Relaxed point defects in MgIn4ON4 (Cmc21)

Each is one defect in a periodic cell, named by the atoms that it adds and removes. Nearby atoms may have rearranged, and its site needn't be the most stable one. Unless it was free, the lattice is the bulk crystal's, which may come from another functional.

N in place of one In atom (In47Mg12N49O12, charge -1, atomic moments summing to 0.7 μB), loosely relaxed in r2SCAN+rVV10:
120
Lattice="10.5125 0 0 0 0 -11.2257 5.2563 15.0878 0" pbc="T T T"
In 6.936 1.947 -11.173
In 3.513 2.005 -11.202
In 10.501 2.127 -11.219
Mg 10.522 7.974 -11.218
In 10.495 14.009 -11.218
In 1.853 5.191 -11.144
N 5.1 4.485 -10.899
N 5.104 4.997 -9.607
N 8.711 5.183 -9.202
O 3.493 7.908 -9.166
O 6.979 7.888 -9.179
N 3.5 2.03 -9.062
N 10.499 2.086 -9.063
O 10.512 7.926 -9.137
N 8.752 10.942 -9.103
N 5.256 10.958 -9.119
N 12.266 10.954 -9.098
N 10.501 14.047 -9.062
N 7 14.063 -9.077
N 14.013 14.073 -9.082
N 6.978 2.018 -9.045
N 12.245 5.207 -9.03
In 6.977 4.118 -8.601
Mg 5.227 7.019 -8.629
In 10.461 4.172 -8.478
Mg 8.745 7.089 -8.463
In 1.725 1.018 -8.403
In 8.763 1.026 -8.391
In 3.418 4.076 -8.443
Mg 12.258 7.124 -8.38
In 6.993 9.933 -8.427
In 3.513 9.951 -8.42
In 10.51 9.965 -8.398
In 5.247 13.008 -8.432
In 8.742 12.995 -8.422
In 12.269 13.008 -8.425
In 5.234 0.993 -8.349
O 5.256 7.076 -6.489
N 6.992 4.158 -6.427
O 8.765 7.149 -6.39
N 3.537 4.145 -6.302
N 10.53 4.158 -6.304
O 12.273 7.143 -6.31
N 3.516 9.883 -6.291
N 7.001 9.885 -6.297
N 10.517 9.885 -6.271
N 5.252 13.028 -6.277
N 8.755 13.008 -6.272
N 12.271 13.011 -6.274
N 1.766 1.049 -6.246
N 5.255 1.04 -6.196
N 8.747 1.055 -6.237
Mg 7.003 7.956 -5.667
In 5.26 10.95 -5.66
In 8.755 10.93 -5.657
In 12.276 10.933 -5.656
In 7.006 2.142 -5.59
In 10.515 2.105 -5.613
In 5.293 5.112 -5.553
In 8.743 5.118 -5.611
Mg 3.534 7.958 -5.641
Mg 10.511 7.964 -5.603
In 10.513 14.046 -5.613
In 7.009 14.07 -5.617
In 14.012 14.076 -5.611
In 3.504 2.105 -5.549
In 12.29 5.115 -5.536
O 3.534 7.948 -3.57
O 7.036 7.956 -3.59
N 10.526 2.116 -3.461
N 8.805 5.215 -3.494
O 10.549 7.943 -3.53
N 5.27 10.989 -3.499
N 8.771 10.971 -3.498
N 12.283 10.976 -3.497
N 7.021 14.099 -3.463
N 10.52 14.075 -3.464
N 14.016 14.108 -3.456
N 3.525 2.159 -3.374
N 7.007 2.196 -3.41
N 1.86 5.183 -3.381
N 5.351 5.23 -3.443
In 5.282 1.042 -2.827
In 1.756 1.065 -2.805
In 8.757 1.088 -2.824
In 10.556 4.183 -2.81
Mg 8.778 7.14 -2.811
Mg 12.308 7.137 -2.788
In 3.525 9.974 -2.791
In 7.016 9.971 -2.794
In 10.529 9.984 -2.79
In 5.26 13.045 -2.82
In 8.763 13.024 -2.815
In 12.275 13.027 -2.811
In 3.657 4.22 -2.687
Mg 5.291 7.148 -2.747
In 7.057 4.251 -2.591
O 5.266 7.326 -0.803
N 5.217 0.954 -0.676
N 8.741 1.076 -0.66
O 8.782 7.197 -0.746
O 12.298 7.18 -0.719
N 3.498 9.924 -0.666
N 7.023 9.91 -0.668
N 10.525 9.899 -0.662
N 5.251 13.033 -0.668
N 8.741 13.002 -0.663
N 12.268 13.023 -0.658
N 1.732 1.052 -0.649
N 10.623 4.183 -0.649
N 3.881 4.236 -0.334
N 6.207 4.052 -0.203
In 8.645 5.096 -0.136
Mg 6.966 7.947 -0.058
In 5.265 10.946 -0.058
Mg 3.582 7.974 -0.045
In 8.765 10.932 -0.04
In 12.271 10.949 -0.035
In 7.003 14.068 -0.007
In 14.018 14.08 -0.014

Mg in place of one O atom (In48Mg13N48O11, charge +2), loosely relaxed in r2SCAN+rVV10:
120
Lattice="10.5125 0 0 0 0 -11.2257 5.2563 15.0878 0" pbc="T T T"
Mg 3.51 8.005 -11.163
Mg 7.004 8.006 -11.165
In 5.259 5.141 -11.149
Mg 10.519 6.705 -9.491
N 3.487 2.134 -9.092
N 7.035 2.137 -9.092
N 10.514 2.079 -9.084
N 8.88 5.423 -9.056
N 12.153 5.416 -9.056
O 3.59 7.981 -9.098
O 6.928 7.982 -9.1
N 8.837 10.922 -9.077
N 12.19 10.916 -9.077
N 5.257 11.023 -9.128
N 7.031 14.068 -9.114
N 10.516 14.118 -9.13
N 13.992 14.065 -9.115
N 5.259 5.251 -9.02
In 5.261 1.067 -8.45
In 3.49 4.173 -8.457
In 7.03 4.177 -8.457
In 8.8 13.009 -8.472
In 12.226 13.004 -8.471
In 1.768 1.013 -8.439
In 8.75 1.011 -8.44
In 10.515 4.069 -8.373
In 10.512 9.663 -8.437
In 3.512 10.059 -8.418
In 7.004 10.061 -8.421
In 5.256 13.067 -8.448
Mg 5.261 7.179 -8.349
Mg 8.276 7.112 -7.988
Mg 12.765 7.102 -7.985
N 1.758 1.028 -6.293
N 5.26 1.034 -6.304
N 8.761 1.026 -6.294
N 3.491 4.15 -6.308
N 7.024 4.15 -6.309
O 5.256 7.156 -6.283
N 3.517 9.868 -6.301
N 6.996 9.868 -6.303
N 5.256 13.018 -6.3
N 8.765 13.014 -6.327
N 12.259 13.013 -6.326
N 10.514 4.117 -6.246
N 10.512 9.828 -6.243
O 8.695 7.138 -6.059
O 12.332 7.136 -6.06
In 8.76 10.942 -5.736
In 12.265 10.941 -5.734
In 5.257 10.956 -5.663
In 7.02 14.049 -5.657
In 14.005 14.049 -5.656
In 10.513 14.054 -5.661
In 10.515 2.028 -5.605
In 3.51 2.065 -5.643
In 7.011 2.065 -5.643
In 5.258 5.11 -5.574
In 1.757 5.043 -5.472
In 8.759 5.044 -5.474
Mg 3.585 8.034 -5.445
Mg 6.929 8.034 -5.446
Mg 10.514 7.967 -5.447
N 8.706 11.008 -3.575
N 12.319 11.008 -3.573
N 3.513 2.085 -3.491
N 7.006 2.086 -3.491
N 10.515 2.085 -3.46
N 5.256 10.982 -3.501
N 7.007 14.09 -3.507
N 10.513 14.065 -3.506
N 14.018 14.09 -3.507
N 5.258 5.221 -3.445
N 8.752 5.158 -3.37
N 12.276 5.158 -3.367
O 3.561 7.971 -3.441
O 6.953 7.973 -3.443
O 10.514 7.945 -3.205
In 5.26 1.017 -2.852
In 10.513 10.179 -2.905
In 5.257 13.048 -2.858
In 1.762 1.033 -2.835
In 8.758 1.033 -2.834
In 3.543 4.115 -2.809
In 6.973 4.115 -2.809
In 10.513 4.116 -2.778
Mg 8.632 7.084 -2.821
Mg 12.395 7.084 -2.817
In 3.506 10.036 -2.75
In 7.008 10.036 -2.75
In 8.748 13.046 -2.846
In 12.278 13.046 -2.846
Mg 5.258 7.126 -2.701
Mg 10.512 8.042 -0.966
N 10.513 10.003 -0.784
N 1.758 1.035 -0.68
N 5.26 1.027 -0.696
N 8.761 1.034 -0.679
O 8.74 7.138 -0.734
O 12.282 7.137 -0.728
O 5.256 7.16 -0.653
N 5.256 13.031 -0.707
N 8.756 13.011 -0.692
N 12.269 13.01 -0.692
N 3.54 4.117 -0.64
N 6.978 4.119 -0.64
N 10.514 4.135 -0.608
N 3.497 9.905 -0.632
N 7.017 9.907 -0.632
In 5.256 10.979 -0.053
In 10.513 14.056 -0.056
In 3.515 2.041 -0.016
In 7.005 2.043 -0.016
In 10.516 2.043 -0.011
In 1.798 5.089 -0.02
In 8.72 5.093 -0.02
In 8.778 10.955 -0.014
In 12.248 10.953 -0.014
In 7.009 14.058 -0.043
In 14.015 14.057 -0.043

Mg in place of one O atom (In48Mg13N48O11, charge +4), loosely relaxed in r2SCAN+rVV10:
120
Lattice="10.5125 0 0 0 0 -11.2257 5.2563 15.0878 0" pbc="T T T"
In 5.271 5.125 -11.14
Mg 3.477 7.977 -11.1
Mg 7.004 7.985 -11.126
Mg 10.602 6.466 -10.068
N 3.492 2.129 -9.11
N 7.047 2.142 -9.11
N 10.523 2.115 -9.087
N 8.951 5.448 -9.137
N 12.167 5.395 -9.125
O 3.563 7.971 -9.052
O 6.961 7.979 -9.066
N 5.245 11.007 -9.118
N 8.75 10.991 -9.1
N 12.26 10.986 -9.095
N 6.996 14.096 -9.129
N 10.512 14.119 -9.126
N 14.023 14.099 -9.13
N 5.276 5.252 -9.014
In 5.273 1.079 -8.459
In 3.514 4.15 -8.454
In 7.05 4.17 -8.465
In 5.253 13.059 -8.45
In 8.755 13.098 -8.46
In 12.27 13.095 -8.46
In 1.759 1.037 -8.445
In 8.774 1.039 -8.445
In 10.536 4.104 -8.366
In 3.522 10.04 -8.37
In 6.976 10.048 -8.38
Mg 5.268 7.179 -8.334
In 10.505 10.208 -8.281
Mg 8.301 7.026 -8.012
Mg 12.782 6.977 -7.979
N 1.76 1.031 -6.305
N 5.267 1.039 -6.32
N 8.771 1.032 -6.305
N 3.486 4.162 -6.31
N 7.049 4.162 -6.323
O 5.249 7.166 -6.281
N 3.511 9.868 -6.26
N 6.991 9.873 -6.269
N 5.255 13.011 -6.305
N 8.762 13.019 -6.322
N 12.261 13.017 -6.322
N 10.526 4.137 -6.242
N 10.508 9.864 -6.206
O 8.719 7.145 -6.088
O 12.304 7.136 -6.077
In 3.513 2.061 -5.659
In 7.021 2.066 -5.66
In 8.701 10.976 -5.664
In 12.313 10.975 -5.661
In 7.004 14.064 -5.655
In 10.513 14.067 -5.662
In 14.018 14.064 -5.655
In 10.522 2.04 -5.618
In 5.27 5.117 -5.602
In 5.251 10.965 -5.636
In 8.774 5.053 -5.46
Mg 6.932 8.019 -5.451
In 1.76 5.048 -5.439
Mg 3.57 8.017 -5.433
Mg 10.513 7.971 -5.425
N 3.517 2.067 -3.513
N 7.008 2.073 -3.514
N 10.519 2.091 -3.477
N 5.266 5.228 -3.477
N 5.245 10.972 -3.483
N 8.689 11.018 -3.525
N 12.32 11.017 -3.523
N 6.99 14.092 -3.511
N 10.51 14.056 -3.515
N 14.026 14.092 -3.511
N 8.752 5.155 -3.351
O 3.529 7.952 -3.413
O 6.951 7.96 -3.434
N 12.287 5.155 -3.326
O 10.502 7.972 -3.167
In 5.266 1.011 -2.866
In 8.767 1.037 -2.851
In 3.577 4.092 -2.854
In 10.505 10.239 -2.863
In 1.758 1.038 -2.849
In 6.958 4.097 -2.847
In 10.514 4.103 -2.776
Mg 8.607 7.067 -2.798
Mg 12.378 7.07 -2.77
In 5.252 13.04 -2.849
In 8.735 13.079 -2.842
In 12.285 13.077 -2.839
Mg 5.246 7.115 -2.693
In 3.51 10.014 -2.731
In 6.986 10.016 -2.737
Mg 10.464 8.102 -1.073
N 1.752 1.033 -0.694
N 5.271 0.985 -0.713
N 8.771 1.029 -0.697
N 3.618 4.051 -0.69
N 6.938 4.068 -0.682
N 10.498 10.026 -0.72
N 5.251 12.994 -0.701
N 8.742 13.023 -0.693
N 12.276 13.015 -0.691
N 10.517 4.134 -0.599
O 5.236 7.143 -0.63
O 8.813 7.107 -0.633
N 3.474 9.857 -0.616
N 7.007 9.872 -0.622
O 12.091 7.086 -0.526
In 1.879 4.938 -0.08
In 8.665 4.999 -0.075
In 10.512 14.034 -0.053
In 6.987 14.06 -0.055
In 14.029 14.06 -0.055
In 3.535 1.987 -0.031
In 7.003 2.003 -0.032
In 10.515 2.033 -0.008
In 5.24 10.944 -0.042
In 8.73 10.98 -0.036
In 12.268 10.973 -0.032

Mg in place of one O atom (In48Mg13N48O11, charge +3, atomic moments summing to 0.5 μB), loosely relaxed in r2SCAN+rVV10:
120
Lattice="10.5125 0 0 0 0 -11.2257 5.2563 15.0878 0" pbc="T T T"
Mg 6.983 7.998 -11.154
In 5.271 5.133 -11.147
Mg 3.476 7.985 -11.117
Mg 10.656 6.676 -9.764
N 3.498 2.131 -9.101
N 7.051 2.15 -9.101
N 10.525 2.102 -9.083
N 12.195 5.397 -9.077
N 8.958 5.465 -9.106
O 3.583 7.974 -9.064
O 6.956 7.986 -9.085
N 5.244 11.019 -9.125
N 8.793 10.959 -9.088
N 12.223 10.951 -9.082
N 7.018 14.078 -9.121
N 10.517 14.124 -9.131
N 14.004 14.081 -9.12
N 5.284 5.255 -9.019
In 5.278 1.079 -8.456
In 3.525 4.159 -8.454
In 7.064 4.19 -8.469
In 12.243 13.045 -8.464
In 8.787 13.051 -8.465
In 1.771 1.025 -8.446
In 8.767 1.028 -8.444
In 10.544 4.101 -8.374
In 10.508 9.887 -8.384
In 3.517 10.047 -8.393
In 6.985 10.059 -8.407
In 5.254 13.065 -8.449
Mg 5.281 7.179 -8.338
Mg 8.345 7.106 -8.023
Mg 12.805 7.024 -7.948
N 1.765 1.025 -6.303
N 5.269 1.037 -6.313
N 8.767 1.025 -6.301
N 3.497 4.155 -6.305
N 7.043 4.157 -6.324
O 5.244 7.159 -6.277
N 3.51 9.863 -6.279
N 6.989 9.871 -6.292
N 5.254 13.012 -6.302
N 8.766 13.015 -6.323
N 12.258 13.012 -6.323
N 10.529 4.124 -6.246
N 10.507 9.84 -6.228
O 8.711 7.145 -6.078
O 12.319 7.132 -6.046
In 3.516 2.062 -5.652
In 7.021 2.069 -5.654
In 8.727 10.956 -5.711
In 12.286 10.954 -5.706
In 7.012 14.055 -5.658
In 10.513 14.063 -5.661
In 14.01 14.055 -5.657
In 10.522 2.03 -5.62
In 5.273 5.11 -5.584
In 5.25 10.958 -5.649
In 8.772 5.049 -5.478
Mg 6.927 8.024 -5.46
In 1.765 5.037 -5.445
Mg 3.576 8.025 -5.422
Mg 10.512 7.962 -5.437
N 8.693 11.009 -3.559
N 12.311 11.008 -3.554
N 3.515 2.075 -3.502
N 7.009 2.081 -3.503
N 10.518 2.078 -3.477
N 5.265 5.22 -3.456
O 6.933 7.969 -3.45
N 5.242 10.974 -3.491
N 6.996 14.087 -3.511
N 10.509 14.061 -3.51
N 14.018 14.086 -3.51
N 8.755 5.151 -3.374
O 3.527 7.958 -3.41
N 12.282 5.154 -3.334
O 10.497 7.955 -3.172
In 5.265 1.015 -2.86
In 10.503 10.211 -2.88
In 5.252 13.042 -2.855
In 1.761 1.032 -2.842
In 8.762 1.031 -2.845
In 3.563 4.1 -2.823
In 6.973 4.106 -2.819
In 10.511 4.098 -2.786
Mg 8.593 7.067 -2.826
Mg 12.365 7.076 -2.785
In 8.739 13.059 -2.848
In 12.278 13.058 -2.845
Mg 5.24 7.118 -2.694
In 3.499 10.024 -2.735
In 6.991 10.024 -2.747
Mg 10.435 8.067 -1.045
N 1.757 1.03 -0.686
N 5.271 1.012 -0.704
N 8.763 1.025 -0.69
N 3.577 4.089 -0.658
N 6.979 4.108 -0.652
O 8.715 7.131 -0.73
N 10.491 10.01 -0.748
N 5.248 13.013 -0.705
N 8.749 13.018 -0.696
N 12.267 13.007 -0.693
N 10.512 4.11 -0.62
O 12.12 7.114 -0.552
O 5.222 7.154 -0.64
N 3.472 9.876 -0.619
N 6.999 9.897 -0.629
In 10.511 14.05 -0.058
In 3.527 2.015 -0.024
In 7.01 2.035 -0.025
In 10.512 2.028 -0.008
In 1.821 4.994 -0.04
In 8.72 5.074 -0.046
In 5.235 10.963 -0.049
In 8.742 10.971 -0.023
In 12.245 10.96 -0.018
In 6.996 14.055 -0.049
In 14.015 14.055 -0.048

Mg in place of one N atom (In48Mg13N47O12, charge +1), loosely relaxed in r2SCAN+rVV10:
120
Lattice="10.5125 0 0 0 0 -11.2257 5.2563 15.0878 0" pbc="T T T"
In 8.792 5.042 -11.206
In 12.243 5.044 -11.209
Mg 10.517 7.958 -11.154
In 8.709 10.929 -11.159
In 12.293 10.929 -11.164
In 5.26 5.142 -11.146
In 5.213 11.376 -11.133
Mg 5.275 8.8 -10.433
O 6.889 7.908 -9.305
O 3.669 7.962 -9.289
N 3.511 2.075 -9.113
N 6.99 2.086 -9.117
N 10.515 2.107 -9.123
N 8.755 5.224 -9.088
N 12.285 5.236 -9.09
O 10.521 7.95 -9.088
N 10.497 14.021 -9.098
N 7.017 14.089 -9.091
N 13.963 14.12 -9.096
N 5.252 5.183 -9.033
N 8.661 10.897 -8.999
N 12.354 10.907 -9.005
In 5.222 13.032 -8.559
In 5.256 1.005 -8.46
In 3.5 4.123 -8.452
In 7.015 4.132 -8.454
In 10.522 4.168 -8.47
In 1.748 1.058 -8.449
In 8.756 1.078 -8.449
Mg 8.761 7.121 -8.374
Mg 12.275 7.133 -8.362
In 8.741 13.002 -8.408
In 12.259 13.011 -8.412
Mg 5.27 7.036 -8.259
In 6.858 9.947 -8.255
In 3.679 10.007 -8.286
In 10.51 9.993 -8.327
N 5.25 12.968 -6.382
N 1.753 1.025 -6.305
N 5.259 0.999 -6.305
N 8.764 1.032 -6.303
N 3.512 4.113 -6.299
N 7.008 4.117 -6.301
N 10.521 4.133 -6.32
O 8.74 7.162 -6.31
O 12.3 7.166 -6.307
N 8.765 12.979 -6.26
N 12.252 12.983 -6.265
O 5.264 7.15 -6.239
N 3.519 9.891 -6.177
N 10.516 9.9 -6.211
N 7.014 9.877 -6.14
In 10.517 2.07 -5.653
In 7 14.05 -5.698
In 14.013 14.057 -5.699
In 3.513 2.051 -5.642
In 7.002 2.055 -5.642
In 5.259 5.082 -5.565
In 8.763 5.097 -5.61
In 12.276 5.1 -5.603
Mg 10.517 7.98 -5.582
In 8.766 10.936 -5.565
In 12.271 10.937 -5.582
In 10.508 14.047 -5.616
Mg 3.517 7.976 -5.494
Mg 7.013 7.964 -5.473
In 5.266 10.954 -5.546
N 3.52 2.092 -3.491
N 6.993 2.096 -3.493
N 10.515 2.075 -3.507
N 8.765 5.19 -3.49
N 12.27 5.191 -3.484
O 10.518 7.965 -3.527
N 10.508 14.047 -3.459
N 7.03 14.081 -3.542
N 13.984 14.084 -3.545
N 5.259 5.233 -3.444
O 3.502 7.964 -3.4
O 7.019 7.962 -3.372
N 8.735 10.935 -3.384
N 12.284 10.934 -3.4
N 5.25 11.008 -3.391
In 1.763 1.041 -2.867
In 8.752 1.044 -2.871
In 10.517 4.132 -2.875
In 3.513 4.151 -2.852
In 7.008 4.156 -2.853
In 5.25 13.115 -2.888
In 5.258 1.024 -2.837
Mg 8.822 7.094 -2.828
Mg 12.217 7.098 -2.83
In 8.743 13.023 -2.809
In 12.272 13.021 -2.814
Mg 5.256 7.126 -2.73
In 10.511 9.977 -2.701
In 3.533 10.004 -2.649
In 6.968 10.01 -2.641
O 8.917 7.082 -0.786
O 12.126 7.087 -0.782
N 5.244 13.275 -0.774
N 5.257 0.996 -0.681
N 1.785 1.074 -0.714
N 8.727 1.08 -0.719
N 10.517 4.083 -0.718
N 3.531 4.167 -0.688
N 6.99 4.174 -0.69
N 12.278 12.968 -0.654
O 5.255 7.259 -0.609
N 10.501 9.893 -0.555
N 8.729 12.969 -0.648
N 3.651 9.863 -0.46
N 6.829 9.874 -0.443
Mg 3.219 7.859 -0.106
Mg 7.308 7.857 -0.121
In 10.513 2.039 -0.049
In 3.532 2.091 -0.037
In 6.981 2.097 -0.04
In 10.504 14.026 -0.026
In 7.052 14.148 -0.017
In 13.95 14.156 -0.019

Mg in place of one N atom (In48Mg13N47O12, charge +3), loosely relaxed in r2SCAN+rVV10:
120
Lattice="10.5125 0 0 0 0 -11.2257 5.2563 15.0878 0" pbc="T T T"
In 8.764 5.079 -11.153
In 12.264 5.079 -11.151
Mg 3.439 7.985 -11.155
Mg 7.081 7.985 -11.16
Mg 10.515 7.963 -11.157
Mg 5.266 6.741 -9.351
N 10.513 2.087 -9.155
N 10.509 14.061 -9.157
N 3.522 2.11 -9.101
N 6.988 2.109 -9.102
O 10.517 7.906 -9.087
N 5.258 10.994 -9.096
N 8.826 10.979 -9.132
N 12.197 10.98 -9.132
N 7.016 14.079 -9.132
N 14.005 14.078 -9.132
N 1.823 5.187 -9.023
N 8.688 5.189 -9.028
O 3.655 7.904 -8.916
O 6.875 7.903 -8.924
In 5.256 1.003 -8.487
In 1.748 1.053 -8.488
In 8.764 1.053 -8.488
In 10.51 4.12 -8.474
In 3.642 4.163 -8.467
In 6.869 4.163 -8.467
In 7.069 10.081 -8.508
In 13.957 10.086 -8.509
In 8.767 13.048 -8.471
In 12.254 13.049 -8.47
In 5.254 13.072 -8.46
In 10.512 9.943 -8.36
Mg 8.75 7.096 -8.317
Mg 12.282 7.095 -8.314
Mg 5.252 8.47 -7.122
N 3.619 9.728 -6.364
N 6.89 9.727 -6.364
N 5.257 0.938 -6.339
N 1.745 0.989 -6.34
N 8.77 0.988 -6.34
N 3.542 4.108 -6.283
N 6.973 4.107 -6.28
N 10.515 4.059 -6.333
O 8.815 7.101 -6.279
O 12.212 7.102 -6.278
N 8.738 12.931 -6.324
N 12.284 12.932 -6.323
N 5.255 12.986 -6.313
N 10.512 9.828 -6.237
In 3.511 1.995 -5.706
In 7.004 1.994 -5.706
In 8.719 10.88 -5.684
In 12.305 10.881 -5.685
In 7.014 14.038 -5.673
In 10.511 13.976 -5.67
In 14.009 14.038 -5.673
In 10.514 2.012 -5.644
In 8.781 5.038 -5.628
In 12.246 5.04 -5.629
O 5.256 7.196 -5.606
In 5.255 10.985 -5.607
Mg 10.513 7.912 -5.525
In 5.257 4.995 -5.434
Mg 3.225 7.961 -5.365
Mg 7.288 7.958 -5.368
N 3.5 2.004 -3.56
N 7.014 2.003 -3.558
N 10.513 2.065 -3.492
N 8.784 5.208 -3.505
N 12.244 5.209 -3.507
Mg 5.258 7.177 -3.453
O 10.515 7.903 -3.468
N 5.256 10.909 -3.467
N 8.735 10.919 -3.53
N 12.292 10.919 -3.531
N 7.003 14.028 -3.526
N 10.512 14.026 -3.525
N 14.021 14.029 -3.526
O 3.412 7.949 -3.389
O 7.104 7.947 -3.391
N 5.256 5.134 -3.2
In 1.747 0.981 -2.862
In 5.257 0.989 -2.873
In 8.768 0.981 -2.861
In 3.36 4.016 -2.916
In 7.153 4.016 -2.916
In 8.758 12.995 -2.875
In 12.268 12.995 -2.877
In 10.514 4.127 -2.849
In 10.515 9.96 -2.827
In 5.256 13.007 -2.85
Mg 8.808 7.073 -2.685
Mg 12.222 7.073 -2.684
In 3.494 9.991 -2.686
In 7.02 9.991 -2.69
In 5.257 5.073 -0.816
N 1.762 1.01 -0.711
N 5.257 1.017 -0.72
N 8.753 1.011 -0.71
N 3.433 4.074 -0.738
N 7.081 4.076 -0.736
N 10.514 4.135 -0.682
N 10.513 9.852 -0.697
N 5.255 13.007 -0.704
N 8.757 12.996 -0.724
N 12.264 12.997 -0.725
O 8.767 7.128 -0.632
O 12.265 7.128 -0.629
N 3.501 9.888 -0.564
N 7.013 9.887 -0.569
In 10.514 2.048 -0.076
O 5.26 7.042 -0.056
In 8.806 10.959 -0.067
In 12.219 10.96 -0.067
In 10.51 14.048 -0.085
In 7.012 14.05 -0.061
In 14.01 14.05 -0.061
In 3.51 2.034 -0.028
In 7.005 2.035 -0.027
In 5.258 10.978 -0.029

Mg in place of one N atom (In48Mg13N47O12, charge +2, atomic moments summing to 0.6 μB), loosely relaxed in r2SCAN+rVV10:
120
Lattice="10.5125 0 0 0 0 -11.2257 5.2563 15.0878 0" pbc="T T T"
In 8.79 5.036 -11.211
In 12.24 5.038 -11.213
In 5.258 5.127 -11.153
Mg 10.515 7.95 -11.162
In 8.733 10.93 -11.18
In 12.281 10.93 -11.184
Mg 5.268 8.793 -10.435
O 3.683 8.01 -9.263
O 6.856 7.976 -9.27
N 3.508 2.076 -9.113
N 6.998 2.084 -9.115
N 10.515 2.11 -9.114
N 8.747 5.238 -9.093
N 12.287 5.247 -9.094
O 10.515 7.959 -9.092
N 10.503 14.041 -9.099
N 7.013 14.073 -9.087
N 13.985 14.094 -9.089
N 5.253 5.188 -9.041
N 8.695 10.929 -9.025
N 12.322 10.935 -9.028
In 5.257 1.02 -8.453
In 3.497 4.128 -8.453
In 7.015 4.133 -8.454
In 10.518 4.18 -8.47
In 5.235 13.072 -8.473
In 1.749 1.061 -8.445
In 8.759 1.075 -8.446
Mg 8.757 7.131 -8.363
Mg 12.269 7.138 -8.356
In 8.758 13.021 -8.401
In 12.252 13.027 -8.405
In 6.905 10.016 -8.285
In 10.51 9.992 -8.327
In 3.625 10.059 -8.308
Mg 5.262 7.031 -8.248
N 1.753 1.022 -6.303
N 5.258 1 -6.301
N 8.762 1.027 -6.302
N 3.509 4.115 -6.302
N 7.005 4.117 -6.302
N 10.517 4.134 -6.322
O 8.736 7.164 -6.308
O 12.296 7.166 -6.307
N 5.253 12.974 -6.322
N 8.764 12.983 -6.256
N 12.258 12.986 -6.261
O 5.261 7.148 -6.24
N 3.527 9.893 -6.208
N 6.999 9.884 -6.18
N 10.515 9.899 -6.212
In 10.515 2.072 -5.655
In 7.013 14.061 -5.666
In 14.007 14.065 -5.668
In 3.512 2.055 -5.64
In 7.002 2.057 -5.641
In 5.257 5.079 -5.562
In 8.759 5.096 -5.606
In 12.272 5.098 -5.602
Mg 10.514 7.973 -5.583
In 8.762 10.936 -5.575
In 12.271 10.937 -5.589
In 10.51 14.051 -5.613
Mg 3.514 7.972 -5.51
Mg 7.008 7.963 -5.495
In 5.262 10.95 -5.531
N 3.52 2.087 -3.49
N 6.994 2.089 -3.491
N 10.515 2.07 -3.508
N 8.762 5.183 -3.488
N 12.267 5.184 -3.484
O 10.515 7.957 -3.531
N 10.51 14.046 -3.458
N 7.03 14.078 -3.514
N 13.99 14.081 -3.517
N 5.257 5.225 -3.443
O 3.5 7.958 -3.412
O 7.016 7.958 -3.394
N 8.736 10.932 -3.398
N 12.287 10.932 -3.412
N 5.253 10.997 -3.368
In 1.763 1.046 -2.859
In 8.752 1.049 -2.861
In 3.51 4.146 -2.853
In 7.006 4.149 -2.855
In 10.514 4.128 -2.875
In 5.253 13.111 -2.876
In 5.258 1.023 -2.835
Mg 8.818 7.087 -2.831
Mg 12.215 7.089 -2.832
In 8.752 13.018 -2.809
In 12.27 13.018 -2.814
Mg 5.255 7.119 -2.74
In 3.52 9.984 -2.664
In 6.985 9.988 -2.656
In 10.514 9.966 -2.724
O 8.908 7.079 -0.784
O 12.127 7.082 -0.782
N 5.256 0.995 -0.68
N 1.781 1.065 -0.705
N 8.732 1.068 -0.707
N 10.515 4.076 -0.717
N 3.526 4.16 -0.69
N 6.99 4.163 -0.692
N 8.736 12.968 -0.65
N 12.281 12.968 -0.655
N 5.251 13.247 -0.734
O 5.256 7.253 -0.6
N 10.507 9.882 -0.579
N 3.645 9.848 -0.464
N 6.849 9.856 -0.45
Mg 3.219 7.842 -0.099
Mg 7.304 7.842 -0.109
In 10.513 2.037 -0.039
In 3.53 2.089 -0.037
In 6.982 2.091 -0.038
In 5.231 11.316 -0.025
In 10.509 14.03 -0.027
In 7.065 14.143 -0.012
In 13.949 14.148 -0.013
